Relaxed crystal structures

HfZr2N (P63/mmc), relaxed in r2SCAN:
{"group": "P6_3/mmc", "cell": {"a": 3.244, "c": 15.668}, "sites": [["Zr", "4f", "1/3", "2/3", 0.5832], ["Hf", "2c", "1/3", "2/3", 0.25], ["N", "2a", 0, 0, 0]]}
